Relaxed point defects in CsYTe2 (R-3m)

Each is one defect in a periodic cell, named by the atoms that it adds and removes. Nearby atoms may have rearranged, and its site needn't be the most stable one. Unless it was free, the lattice is the bulk crystal's, which may come from another functional.

Y in place of one Te atom (Cs12Te23Y13, charge +1, atomic moments summing to 1.7 μB), relaxed in r2SCAN:
48
Lattice="-9.084 2.6223 -8.9117 -2.271 -9.1781 -8.9117 -11.355 1.3112 8.9117" pbc="T T T"
Cs -11.356 -6.556 -17.765
Te -13.48 -5.325 -14.808
Y -11.351 -3.406 -13.444
Y -11.338 -6.546 -12.612
Te -13.64 -2.557 -11.653
Te -6.738 -6.583 -11.616
Te -9.073 -2.543 -11.616
Cs -4.518 -5.268 -8.861
Cs -18.243 -5.201 -8.87
Cs -13.659 -5.211 -8.905
Cs -9.075 -5.242 -8.897
Cs -11.323 -1.267 -8.862
Cs -6.82 -1.278 -8.861
Te -13.88 -0.145 -6.288
Te -9.059 -7.882 -6.147
Te -15.968 -3.956 -6.122
Te -11.354 -3.905 -6.146
Te -6.797 -3.922 -6.131
Te -20.576 -4.013 -5.893
Te -9.077 0.167 -5.898
Y -11.81 1.047 -4.563
Y -11.326 -6.541 -4.474
Y -13.691 -2.7 -4.45
Y -6.352 1.048 -4.533
Y -15.808 -6.567 -4.449
Y -6.817 -6.555 -4.442
Y -18.196 -2.637 -4.385
Y -9.085 -2.626 -4.441
Y -4.517 -2.606 -4.448
Y -15.995 1.294 -4.447
Te -9.09 -5.247 -2.772
Te -11.388 -1.396 -2.764
Te -2.255 -1.304 -2.753
Te -13.709 2.636 -2.764
Te -13.601 -5.265 -2.744
Te -6.76 -1.357 -2.738
Te -15.915 -1.324 -2.736
Te -18.174 2.655 -2.741
Cs -13.501 0.075 -0.158
Cs -11.351 -4.022 0.04
Cs -6.949 -4.015 -0.043
Cs -9.071 -0.05 0.008
Cs -4.488 0.007 0.051
Te -13.58 -2.371 2.604
Te -15.655 1.225 2.598
Te -11.297 1.344 2.747
Te -9.136 -2.669 2.788
Y -11.317 -1.229 4.464

Y in place of one Te atom (Cs12Te23Y13, charge +3, atomic moments summing to 1.1 μB), relaxed in r2SCAN:
48
Lattice="-9.084 2.6223 -8.9117 -2.271 -9.1781 -8.9117 -11.355 1.3112 8.9117" pbc="T T T"
Y -10.942 -3.116 -13.473
Y -12.268 -6.025 -12.98
Te -13.413 -2.908 -11.803
Te -6.746 -6.554 -11.555
Te -8.889 -2.398 -11.534
Cs -15.98 -1.497 -9.008
Cs -18.115 -5.282 -8.906
Cs -9.086 -5.248 -8.915
Cs -11.308 -1.288 -8.862
Cs -9.056 2.538 -8.883
Cs -13.614 -5.159 -8.752
Te -4.595 -7.772 -6.411
Te -13.926 -0.296 -6.322
Te -9.077 -7.913 -6.179
Te -16.027 -4.015 -6.097
Te -11.32 -3.894 -6.111
Te -6.8 -3.866 -6.132
Te -20.7 -4.019 -5.753
Te -9.157 0.262 -5.763
Y -6.81 -6.547 -4.623
Y -11.3 -6.544 -4.471
Y -4.508 -2.598 -4.455
Y -11.853 0.539 -4.534
Y -15.955 1.274 -4.527
Y -15.856 -6.598 -4.373
Y -13.749 -2.863 -4.418
Y -9.068 -2.698 -4.368
Y -18.126 -2.609 -4.327
Y -6.584 1.177 -4.262
Te -13.256 2.632 -2.912
Te -9.013 -5.33 -2.796
Te -13.598 -5.358 -2.707
Te -6.769 -1.428 -2.695
Te -2.243 -1.365 -2.743
Te -15.857 -1.261 -2.748
Te -18.023 2.675 -2.73
Te -11.444 -1.627 -2.619
Cs -13.595 0.216 -0.104
Cs -15.819 -3.766 -0.021
Cs -4.579 -0.105 -0.007
Cs -9.12 -0.047 -0.015
Cs -11.342 -4.196 0.124
Cs -18.099 0.117 0.144
Te -13.52 -2.196 2.585
Te -9.121 -2.677 2.774
Te -15.867 1.333 2.82
Te -11.31 1.399 2.761
Y -11.197 -1.09 4.482

Y in place of one Te atom (Cs12Te23Y13, charge +5), relaxed in r2SCAN:
48
Lattice="-9.084 2.6223 -8.9117 -2.271 -9.1781 -8.9117 -11.355 1.3112 8.9117" pbc="T T T"
Te -13.494 -5.315 -14.831
Y -11.287 -3.189 -13.498
Y -11.425 -6.569 -13.328
Te -13.572 -2.674 -11.67
Te -6.792 -6.584 -11.609
Te -9.1 -2.59 -11.614
Cs -18.162 -5.26 -8.894
Cs -11.364 -1.283 -8.886
Cs -6.79 -1.304 -8.873
Cs -13.718 -5.165 -8.774
Cs -9.015 -5.207 -8.781
Te -13.997 -0.219 -6.324
Te -9.044 -7.884 -6.126
Te -16.002 -3.966 -6.073
Te -11.346 -3.891 -6.124
Te -6.784 -3.912 -6.071
Te -9.082 0.16 -5.882
Te -20.593 -4.022 -5.812
Y -12.036 0.905 -4.665
Y -6.154 0.996 -4.561
Y -11.343 -6.551 -4.474
Y -15.743 -6.564 -4.39
Y -6.913 -6.512 -4.405
Y -13.707 -2.756 -4.427
Y -9.099 -2.738 -4.392
Y -4.531 -2.616 -4.374
Y -16.045 1.306 -4.431
Y -18.082 -2.572 -4.296
Te -11.355 -1.298 -2.799
Te -13.589 2.619 -2.81
Te -13.575 -5.254 -2.705
Te -9.123 -5.275 -2.73
Te -15.869 -1.293 -2.704
Te -6.827 -1.26 -2.746
Te -2.268 -1.31 -2.733
Te -18.142 2.669 -2.705
Cs -13.478 0.097 -0.158
Cs -6.967 -4.033 -0.077
Cs -15.875 -3.908 0.037
Cs -11.361 -3.935 0.02
Cs -4.522 -0.025 0.025
Cs -9.066 -0.122 0.137
Te -13.587 -2.266 2.621
Te -15.588 1.174 2.63
Te -9.162 -2.695 2.838
Te -11.303 1.343 2.761
Y -11.281 -1.169 4.522
Cs -11.357 1.303 8.871

Y in place of one Te atom (Cs12Te23Y13, charge -1), loosely relaxed in r2SCAN:
48
Lattice="-9.084 2.6223 -8.9117 -2.271 -9.1781 -8.9117 -11.355 1.3112 8.9117" pbc="T T T"
Te -13.45 -5.351 -14.854
Y -11.155 -3.589 -13.64
Y -12.724 -5.77 -11.77
Te -13.491 -2.719 -11.72
Te -9.041 -2.554 -11.667
Te -6.864 -6.548 -11.632
Cs -18.125 -5.287 -8.9
Cs -4.519 -5.286 -8.878
Cs -9.082 -5.206 -8.903
Cs -11.315 -1.387 -8.93
Cs -9.047 2.578 -8.867
Cs -13.812 -5.056 -8.532
Te -13.763 -0.166 -6.305
Te -9.061 -7.875 -6.168
Te -8.999 -0.108 -6.2
Te -11.324 -3.955 -6.107
Te -6.77 -3.959 -6.145
Te -20.358 -3.943 -6.144
Te -15.956 -3.926 -6.038
Y -11.473 0.945 -4.73
Y -6.804 -6.567 -4.469
Y -9.017 -2.658 -4.45
Y -15.815 1.308 -4.475
Y -15.925 -6.575 -4.383
Y -11.308 -6.581 -4.428
Y -13.623 -2.672 -4.404
Y -18.151 -2.571 -4.413
Y -4.51 -2.646 -4.449
Y -6.84 1.302 -4.424
Te -9.037 -5.295 -2.755
Te -11.311 -1.375 -2.753
Te -13.459 2.575 -2.846
Te -13.6 -5.281 -2.715
Te -15.855 -1.302 -2.722
Te -6.772 -1.313 -2.72
Te -2.247 -1.321 -2.73
Te -18.099 2.604 -2.734
Cs -6.887 -3.995 -0.063
Cs -13.536 0.145 -0.074
Cs -11.298 -3.947 0.012
Cs -18.086 -0.035 0.011
Cs -9.079 0.024 -0.018
Cs -4.473 0.011 0.047
Te -13.578 -2.387 2.6
Te -9.057 -2.606 2.774
Te -15.913 1.332 2.795
Te -11.344 1.349 2.813
Y -11.292 -1.249 4.466

Y in place of one Te atom (Cs12Te23Y13, charge +2, atomic moments summing to 0.4 μB), relaxed in r2SCAN:
48
Lattice="-9.084 2.6223 -8.9117 -2.271 -9.1781 -8.9117 -11.355 1.3112 8.9117" pbc="T T T"
Y -10.922 -3.194 -13.419
Y -12.28 -6.019 -12.982
Te -13.454 -2.853 -11.792
Te -6.746 -6.564 -11.568
Te -8.853 -2.419 -11.501
Cs -15.967 -1.482 -9.011
Cs -18.133 -5.268 -8.903
Cs -9.081 -5.259 -8.921
Cs -11.305 -1.282 -8.855
Cs -9.071 2.56 -8.873
Cs -13.612 -5.174 -8.788
Te -4.635 -7.765 -6.42
Te -13.904 -0.252 -6.309
Te -9.094 -7.899 -6.179
Te -15.999 -4.01 -6.106
Te -11.325 -3.895 -6.122
Te -6.81 -3.866 -6.144
Te -20.628 -4.014 -5.824
Te -9.146 0.218 -5.808
Y -6.808 -6.543 -4.605
Y -11.307 -6.542 -4.464
Y -4.499 -2.647 -4.451
Y -11.809 0.583 -4.472
Y -15.929 1.3 -4.508
Y -15.849 -6.594 -4.379
Y -13.727 -2.819 -4.431
Y -9.066 -2.681 -4.383
Y -18.123 -2.623 -4.344
Y -6.599 1.183 -4.302
Te -13.366 2.641 -2.9
Te -9.025 -5.317 -2.79
Te -15.853 -1.262 -2.757
Te -13.603 -5.337 -2.715
Te -6.768 -1.416 -2.717
Te -2.243 -1.364 -2.744
Te -18.058 2.678 -2.737
Te -11.417 -1.637 -2.597
Cs -13.584 0.191 -0.09
Cs -15.832 -3.767 -0.02
Cs -9.102 -0.055 -0.014
Cs -4.594 -0.098 -0.009
Cs -11.347 -4.201 0.138
Cs -18.092 0.133 0.155
Te -13.539 -2.246 2.597
Te -9.112 -2.678 2.788
Te -15.85 1.321 2.825
Te -11.308 1.383 2.767
Y -11.223 -1.137 4.479

Y in place of one Te atom (Cs12Te23Y13, charge +4, atomic moments summing to 0.7 μB), loosely relaxed in r2SCAN:
48
Lattice="-9.084 2.6223 -8.9117 -2.271 -9.1781 -8.9117 -11.355 1.3112 8.9117" pbc="T T T"
Te -9.431 -5.37 -14.516
Y -10.904 -3.046 -13.442
Y -12.447 -5.917 -13.207
Te -13.398 -2.96 -11.82
Te -6.759 -6.594 -11.55
Te -8.87 -2.385 -11.483
Cs -15.998 -1.497 -9.023
Cs -18.07 -5.292 -8.942
Cs -11.325 -1.277 -8.86
Cs -9.063 2.533 -8.883
Cs -8.983 -5.212 -8.822
Cs -13.67 -5.107 -8.707
Te -4.725 -7.679 -6.581
Te -13.959 -0.322 -6.332
Te -9.091 -7.925 -6.173
Te -16.066 -4.02 -6.07
Te -11.313 -3.878 -6.1
Te -6.788 -3.828 -6.106
Te -9.159 0.357 -5.623
Y -6.846 -6.521 -4.639
Y -11.304 -6.542 -4.468
Y -4.469 -2.62 -4.458
Y -11.902 0.474 -4.521
Y -15.977 1.259 -4.542
Y -15.817 -6.603 -4.36
Y -13.766 -2.877 -4.417
Y -6.414 1.087 -4.38
Y -9.08 -2.699 -4.345
Y -18.13 -2.614 -4.277
Te -13.163 2.653 -2.936
Te -9.021 -5.329 -2.795
Te -15.852 -1.245 -2.756
Te -13.593 -5.359 -2.698
Te -6.762 -1.408 -2.721
Te -2.241 -1.372 -2.734
Te -18.01 2.68 -2.73
Te -11.449 -1.656 -2.589
Cs -15.797 -3.69 -0.059
Cs -13.559 0.228 -0.148
Cs -4.617 -0.17 -0.03
Cs -11.362 -4.239 0.142
Cs -9.129 -0.158 0.062
Cs -18.068 0.128 0.132
Te -13.497 -2.175 2.57
Te -9.149 -2.72 2.808
Te -15.758 1.281 2.753
Te -11.301 1.401 2.761
Y -11.19 -1.074 4.503

Y in place of one Cs atom (Cs11Te24Y13, charge +2), relaxed in r2SCAN:
48
Lattice="-9.084 2.6223 -8.9117 -2.271 -9.1781 -8.9117 -11.355 1.3112 8.9117" pbc="T T T"
Y -11.355 -3.959 -13.393
Te -11.351 -6.557 -11.682
Te -6.824 -6.558 -11.675
Te -13.623 -2.638 -11.674
Te -9.091 -2.629 -11.672
Cs -13.618 -5.267 -8.896
Cs -9.12 -5.264 -8.909
Cs -11.368 -1.388 -8.862
Cs -6.799 -1.365 -8.851
Cs -15.91 -1.321 -8.907
Cs -18.076 -5.239 -8.834
Cs -4.582 -5.204 -8.848
Te -4.488 -7.901 -6.234
Te -20.493 -3.968 -6.245
Te -13.616 0.005 -6.158
Te -9.085 0.06 -6.235
Te -9.104 -7.912 -6.09
Te -6.866 -3.964 -6.132
Te -15.848 -3.919 -6.08
Te -11.403 -3.928 -6.09
Y -15.967 -6.522 -4.5
Y -11.277 -6.511 -4.496
Y -4.681 -2.704 -4.468
Y -18.21 -2.646 -4.455
Y -11.309 1.335 -4.478
Y -6.835 1.32 -4.481
Y -6.789 -6.597 -4.45
Y -9.107 -2.581 -4.448
Y -13.62 -2.509 -4.44
Y -15.796 1.259 -4.44
Te -9.08 -5.244 -2.763
Te -6.824 -1.302 -2.762
Te -13.61 2.614 -2.753
Te -15.905 -1.317 -2.739
Te -11.354 -1.296 -2.75
Te -13.614 -5.349 -2.594
Te -2.157 -1.246 -2.574
Te -18.251 2.683 -2.596
Cs -13.606 0.01 0.026
Cs -9.099 0.016 0.017
Cs -4.616 0.026 0.049
Cs -11.302 -3.859 0.076
Te -13.662 -2.577 2.822
Te -9.046 -2.587 2.831
Te -15.876 1.255 2.823
Te -11.352 1.313 2.854
Y -11.36 -1.389 4.412
Y -11.338 1.32 7.787

Y in place of one Cs atom (Cs11Te24Y13, charge +1, atomic moments summing to 0.6 μB), relaxed in r2SCAN:
48
Lattice="-9.084 2.6223 -8.9117 -2.271 -9.1781 -8.9117 -11.355 1.3112 8.9117" pbc="T T T"
Y -11.351 -3.951 -13.369
Te -11.348 -6.559 -11.652
Te -6.813 -6.561 -11.663
Te -13.617 -2.627 -11.655
Te -9.091 -2.6 -11.644
Cs -13.624 -5.26 -8.892
Cs -9.099 -5.257 -8.896
Cs -11.372 -1.352 -8.853
Cs -4.527 -5.27 -8.842
Cs -18.12 -5.215 -8.84
Cs -6.797 -1.353 -8.846
Te -4.511 -7.893 -6.165
Te -20.464 -3.951 -6.166
Te -9.088 0.054 -6.204
Te -9.09 -7.907 -6.103
Te -6.846 -3.96 -6.133
Te -15.864 -3.91 -6.093
Te -11.39 -3.925 -6.103
Te -13.62 0.005 -6.14
Y -15.974 -6.519 -4.512
Y -11.275 -6.519 -4.505
Y -4.624 -2.682 -4.457
Y -11.323 1.338 -4.453
Y -6.839 1.327 -4.46
Y -6.785 -6.584 -4.434
Y -18.21 -2.627 -4.436
Y -9.083 -2.582 -4.449
Y -13.621 -2.519 -4.446
Y -15.841 1.266 -4.43
Te -9.079 -5.236 -2.758
Te -6.827 -1.298 -2.756
Te -13.617 -5.325 -2.676
Te -15.896 -1.324 -2.73
Te -11.359 -1.31 -2.747
Te -2.352 -1.293 -2.654
Te -13.611 2.614 -2.743
Te -18.089 2.642 -2.647
Cs -6.833 -3.927 0.005
Cs -13.604 0.004 0.029
Cs -9.103 -0.009 0.024
Cs -11.356 -3.942 0.071
Cs -4.583 0.032 0.056
Te -13.623 -2.59 2.836
Te -9.079 -2.599 2.835
Te -15.889 1.274 2.805
Te -11.351 1.326 2.821
Y -11.356 -1.293 4.504
Y -11.364 1.224 7.52

Te in place of one Y atom (Cs23Te47Y22, charge +1), relaxed in r2SCAN:
92
Lattice="11.355 11.8004 0 13.626 -2.6223 8.9117 13.626 -5.2446 -8.9117" pbc="T T T"
Cs 13.627 -5.233 -8.889
Te 24.982 3.931 -6.154
Te 11.347 -3.929 -6.146
Te 15.895 -3.931 -6.15
Te 13.623 0.008 -6.143
Te 18.162 0.005 -6.145
Te 22.709 -0.006 -6.144
Te 20.433 3.935 -6.15
Y 20.434 -6.555 -4.457
Y 9.09 -2.619 -4.457
Y 13.625 -2.622 -4.457
Y 18.17 -2.623 -4.459
Y 22.71 -2.621 -4.457
Y 11.354 1.308 -4.457
Y 15.897 1.311 -4.455
Y 20.436 1.311 -4.455
Y 24.983 1.31 -4.456
Y 18.174 5.244 -4.453
Y 22.711 5.241 -4.457
Y 27.25 5.245 -4.455
Te 22.715 -5.254 -2.754
Te 18.174 -5.246 -2.763
Te 6.809 -1.299 -2.753
Te 11.348 -1.308 -2.766
Te 15.897 -1.305 -2.77
Te 20.443 -1.314 -2.769
Te 24.985 -1.318 -2.77
Te 9.085 2.622 -2.751
Te 18.165 2.627 -2.763
Te 22.711 2.615 -2.764
Te 27.259 2.617 -2.763
Te 15.898 6.566 -2.771
Te 20.436 6.564 -2.768
Te 24.978 6.558 -2.761
Te 13.609 2.63 -2.744
Te 31.799 2.623 -2.749
Cs 15.908 -3.928 -0.013
Cs 20.445 -3.924 0.001
Cs 24.989 -3.927 0.005
Cs 29.52 -3.927 0.002
Cs 4.529 -0.006 0.02
Cs 9.077 -0.004 -0.003
Cs 13.634 -0.03 -0.014
Cs 18.18 0.001 -0.002
Cs 22.716 -0.009 -0.003
Cs 27.246 -0.009 -0.005
Cs 31.789 -0.009 -0.001
Cs 6.803 3.932 0.003
Cs 15.905 3.938 0.005
Cs 20.453 3.941 -0.02
Cs 24.979 3.921 -0.02
Cs 29.508 3.946 -0.015
Cs 34.081 3.922 0.015
Cs 11.349 3.962 0.016
Cs 9.073 7.861 0.014
Cs 13.638 7.863 0.025
Cs 18.168 7.867 0.001
Cs 22.699 7.871 -0.023
Te 11.372 1.302 2.746
Te 13.631 -2.678 2.812
Te 18.17 -2.616 2.764
Te 22.705 -2.618 2.771
Te 6.817 1.306 2.763
Te 15.899 1.309 2.752
Te 20.436 1.314 2.755
Te 24.978 1.312 2.768
Te 29.519 1.324 2.754
Te 13.636 5.242 2.767
Te 18.178 5.231 2.757
Te 31.791 5.245 2.751
Te 22.756 5.267 2.819
Te 27.206 5.278 2.81
Te 15.901 9.17 2.767
Te 20.438 9.168 2.772
Y 11.333 -1.278 4.461
Y 15.923 -1.266 4.455
Y 20.442 -1.313 4.452
Y 13.629 2.625 4.457
Y 18.168 2.622 4.46
Y 22.685 2.576 4.458
Y 27.275 2.587 4.453
Y 15.893 6.553 4.458
Y 20.39 6.552 4.464
Te 24.981 6.554 4.459
Y 29.575 6.56 4.45
Te 13.63 -0.001 6.146
Te 15.905 3.929 6.14
Te 24.977 3.986 6.104
Te 22.756 7.833 6.108
Te 27.21 7.844 6.095
Te 18.177 -0.005 6.157
Te 20.44 3.928 6.15

One Cs vacancy (Cs22Te46Y23, charge -1), relaxed in r2SCAN:
91
Lattice="11.355 11.8004 0 13.626 -2.6223 8.9117 13.626 -5.2446 -8.9117" pbc="T T T"
Te 18.147 -0.013 -6.153
Te 22.702 0.019 -6.158
Te 11.37 -3.945 -6.091
Te 15.869 -3.948 -6.095
Te 13.624 -0.003 -6.139
Te 20.429 3.932 -6.139
Te 24.979 3.953 -6.089
Y 18.141 -2.64 -4.458
Y 22.704 -2.621 -4.474
Y 11.359 1.307 -4.456
Y 15.891 1.306 -4.457
Y 20.429 1.308 -4.462
Y 9.097 -2.636 -4.449
Y 13.621 -2.636 -4.443
Y 24.979 1.325 -4.449
Y 22.712 5.247 -4.444
Y 27.241 5.247 -4.441
Y 18.165 5.252 -4.448
Te 22.713 -5.24 -2.783
Te 6.8 -1.305 -2.763
Te 15.897 -1.297 -2.75
Te 20.432 -1.317 -2.776
Te 24.979 -1.33 -2.766
Te 9.084 2.621 -2.773
Te 13.624 2.629 -2.764
Te 18.156 2.621 -2.765
Te 31.818 2.627 -2.754
Te 15.878 6.572 -2.766
Te 18.185 -5.25 -2.748
Te 11.347 -1.294 -2.75
Te 22.694 2.608 -2.748
Te 27.262 2.609 -2.742
Te 20.424 6.553 -2.738
Te 24.977 6.553 -2.733
Cs 25.075 -4.094 -0.002
Cs 29.44 -4.082 -0.003
Cs 20.479 -3.961 -0.005
Cs 15.92 -3.938 -0.004
Cs 4.369 0.007 -0.004
Cs 9.04 0.01 -0.006
Cs 13.624 0.02 -0.008
Cs 18.178 0.003 -0.007
Cs 22.73 -0.038 0.003
Cs 27.256 -0.036 0.007
Cs 31.806 -0.011 0.006
Cs 6.8 3.945 -0.009
Cs 20.426 3.931 0.006
Cs 24.982 3.914 0.006
Cs 29.565 3.924 0.003
Cs 34.236 3.926 0.002
Cs 11.349 3.97 -0.01
Cs 15.875 3.972 -0.004
Cs 18.126 7.894 0.004
Cs 22.686 7.871 0.001
Cs 9.164 8.017 0.001
Cs 13.53 8.027 0
Te 13.628 -2.62 2.73
Te 18.182 -2.618 2.737
Te 11.344 1.324 2.739
Te 15.911 1.325 2.747
Te 22.708 5.231 2.749
Te 27.259 5.227 2.747
Te 20.421 9.183 2.745
Te 22.727 -2.637 2.765
Te 6.787 1.307 2.753
Te 20.449 1.313 2.763
Te 24.982 1.304 2.763
Te 29.522 1.313 2.771
Te 31.805 5.238 2.762
Te 13.627 5.264 2.765
Te 18.173 5.25 2.773
Te 15.892 9.174 2.782
Y 11.364 -1.313 4.439
Y 15.893 -1.314 4.442
Y 20.44 -1.318 4.447
Y 13.625 2.609 4.448
Y 24.985 6.57 4.441
Y 29.509 6.57 4.447
Y 6.812 -1.311 4.455
Y 18.176 2.626 4.461
Y 22.715 2.628 4.455
Y 27.247 2.627 4.454
Y 15.902 6.555 4.472
Y 20.464 6.573 4.456
Te 13.626 -0.019 6.088
Te 18.177 0.003 6.138
Te 24.982 3.937 6.137
Te 22.735 7.882 6.093
Te 27.236 7.878 6.09
Te 15.902 3.915 6.156
Te 20.458 3.947 6.151
